Relaxed surfaces of MgCd (Pmma)

Miller indices refer to the conventional cell with roughly a = 5.0 Å, b = 3.2 Å, c = 5.2 Å. A slab's termination, or an adsorbate's site, needn't be the most stable one. Unless it was free, the lattice is the bulk crystal's, which may come from another functional.

A (100) slab (4 Cd and 4 Mg atoms), relaxed in RPBE:
8
Lattice="3.295 0 0 0 5.3414 0 0 0 22.091" pbc="T T F"
Cd 1.647 4.304 7.004
Mg 0 1.62 7.119
Mg 0 3.67 9.701
Cd 1.647 0.991 9.752
Cd 1.647 4.35 12.339
Mg 0 1.671 12.39
Mg 0 3.721 14.972
Cd 1.647 1.038 15.087
